Relaxed structures: P6/mmm TiB2(10-12) on Fm-3m TiC(100)

1 cell of TiB2(10-12) on 2 of TiC(100), with [1-210] along [011]; the film is strained by +1.1% and −0.5% in the plane and +0.1% along its normal. The learned potential PET-MAD placed the film on the substrate, for up to three pairs of terminations. DFT then relaxed up to 6 Å on each side of the interface, with the rest of the substrate held and the rest of the film rigid, and the same atoms of each slab alone.

The interface (16 B, 12 C and 20 Ti atoms), relaxed in r2SCAN+rVV10:
48
Lattice="3.0589 0 0 0 6.1178 0 0 0 35.84" pbc="T T F"
C 3.058 0 6.565
C 3.058 3.059 6.565
Ti 1.528 1.53 6.665
Ti 1.528 4.589 6.665
C 1.528 1.529 8.738
C 1.528 4.588 8.738
Ti 3.058 0.002 8.755
Ti 3.058 3.061 8.755
Ti 1.528 1.532 10.899
C 3.059 3.058 10.891
Ti 1.528 4.591 10.899
C 3.059 6.117 10.891
Ti 3.058 3.084 13.045
Ti 3.058 6.1 13.04
C 1.529 1.538 13.07
C 1.529 4.591 13.058
Ti 1.529 1.547 15.091
C 3.058 0.045 15.242
Ti 1.529 4.569 15.222
C 3.058 3.024 15.296
Ti 3.058 0.009 17.299
C 1.529 4.628 17.284
Ti 3.058 3.134 17.528
C 1.529 1.266 18.501
Ti 1.529 4.967 19.267
B 1.529 2.607 19.41
B 3.058 3.374 19.939
Ti 3.058 1.038 20.315
B 3.058 4.844 20.944
B 1.528 5.6 21.393
Ti 1.529 3.255 21.792
B 1.529 0.971 22.252
B 3.058 1.7 22.7
Ti 3.058 5.508 23.185
B 3.058 3.187 23.623
B 1.528 3.925 24.076
Ti 1.529 1.619 24.543
B 1.528 5.412 24.993
B 3.058 0.035 25.445
Ti 3.057 3.834 25.916
B 3.057 1.521 26.364
B 1.528 2.272 26.816
Ti 1.528 6.024 27.245
B 1.527 3.756 27.803
B 3.058 4.502 28.233
Ti 3.057 2.126 28.645
B 0 6.048 29.055
B 1.53 0.696 29.338

The strained slab of P6/mmm TiB2(10-12) alone (16 B and 8 Ti atoms), relaxed in r2SCAN+rVV10:
24
Lattice="3.0589 0 0 0 6.1178 0 0 0 24" pbc="T T F"
Ti 1.528 4.939 6.919
B 1.528 2.66 7.328
B 3.058 3.362 7.596
Ti 3.058 1.104 8.192
B 3.058 4.888 8.608
B 1.528 5.639 9.064
Ti 1.528 3.323 9.565
B 1.528 1.004 10.004
B 3.058 1.742 10.457
Ti 3.058 5.537 10.906
B 3.058 3.219 11.383
B 1.528 3.958 11.828
Ti 1.529 1.645 12.295
B 1.528 5.439 12.745
B 3.057 0.062 13.197
Ti 3.057 3.86 13.668
B 3.056 1.548 14.117
B 1.527 2.298 14.569
Ti 1.528 6.05 14.998
B 1.527 3.783 15.555
B 3.058 4.529 15.985
Ti 3.057 2.152 16.397
B 3.058 6.075 16.807
B 1.529 0.722 17.09

The interface (16 B, 12 C and 20 Ti atoms), relaxed in r2SCAN+rVV10:
48
Lattice="3.0589 0 0 0 6.1178 0 0 0 35.84" pbc="T T F"
C 3.058 0 6.617
C 3.058 3.059 6.617
Ti 1.528 1.53 6.718
Ti 1.528 4.589 6.718
Ti 3.058 0.002 8.807
C 1.528 1.529 8.79
Ti 3.058 3.061 8.807
C 1.528 4.588 8.79
C 3.059 3.058 10.943
C 3.059 6.117 10.943
Ti 1.528 1.532 10.951
Ti 1.528 4.591 10.951
Ti 3.058 0.014 13.079
C 1.529 1.54 13.121
Ti 3.058 3.06 13.092
C 1.529 4.589 13.126
C 0 0.004 15.223
Ti 1.529 1.563 15.229
Ti 1.529 4.585 15.184
C 3.059 3.093 15.361
Ti 0 0.05 17.222
C 1.529 1.498 17.484
Ti 0 3.016 17.523
C 1.53 4.774 18.06
B 1.53 0.204 18.871
B 0 0.931 19.429
Ti 0 4.749 19.782
B 0 2.448 20.195
B 1.53 3.146 20.697
Ti 1.53 0.848 21.171
B 1.53 4.636 21.611
B 0 5.379 22.068
Ti 0.001 3.07 22.511
B 0 0.755 22.978
B 1.53 1.495 23.441
Ti 1.53 5.301 23.893
B 1.53 2.979 24.357
B 0.001 3.716 24.802
Ti 0.001 1.404 25.27
B 0 5.194 25.73
B 1.529 5.943 26.163
Ti 1.529 3.614 26.609
B 1.528 1.304 27.11
B 3.058 2.051 27.569
Ti 3.058 5.814 27.988
B 0 3.562 28.612
B 1.53 4.291 28.849
Ti 1.527 1.952 29.283

The strained slab of P6/mmm TiB2(10-12) alone (16 B and 8 Ti atoms), relaxed in r2SCAN+rVV10:
24
Lattice="3.0589 0 0 0 6.1178 0 0 0 24" pbc="T T F"
B 1.532 0.12 6.918
B 0.002 0.871 7.216
Ti 0.002 4.783 7.585
B 0.002 2.43 8.007
B 1.532 3.176 8.434
Ti 1.532 0.901 8.996
B 1.532 4.654 9.405
B 0.002 5.404 9.868
Ti 0.002 3.094 10.317
B 0.002 0.776 10.793
B 1.532 1.518 11.241
Ti 1.532 5.312 11.7
B 1.532 2.998 12.166
B 0.002 3.735 12.611
Ti 0.002 1.422 13.079
B 0.002 5.213 13.539
B 1.531 5.962 13.973
Ti 1.531 3.633 14.418
B 1.53 1.323 14.919
B 0.001 2.069 15.378
Ti 0.001 5.832 15.797
B 0.002 3.581 16.421
B 1.532 4.31 16.658
Ti 1.529 1.971 17.092
